Relaxed crystal structures

TaW7 (P4/mmm), relaxed in r2SCAN:
{"group": "P4/mmm", "cell": {"a": 4.498, "c": 6.374}, "sites": [["Ta", "1a", 0, 0, 0], ["W", "1b", 0, 0, 0.5], ["W", "1c", 0.5, 0.5, 0], ["W", "1d", 0.5, 0.5, 0.5], ["W", "4i", 0, 0.5, 0.2524]]}

WRe2B (Cmcm), relaxed in r2SCAN:
{"group": "Cmcm", "cell": {"a": 2.988, "b": 9.261, "c": 7.274}, "sites": [["W", "4c", 0, 0.0709, 0.25], ["Re", "8f", 0, 0.3618, 0.0562], ["B", "4c", 0, 0.7631, 0.25]]}

Ta5W2 (R-3m), relaxed in r2SCAN:
{"group": "R-3m", "cell": {"a": 4.627, "c": 19.628}, "sites": [["Ta", "3a", 0, 0, 0], ["Ta", "6c", 0, 0, 0.1464], ["Ta", "6c", 0, 0, 0.4256], ["W", "6c", 0, 0, 0.2849]]}
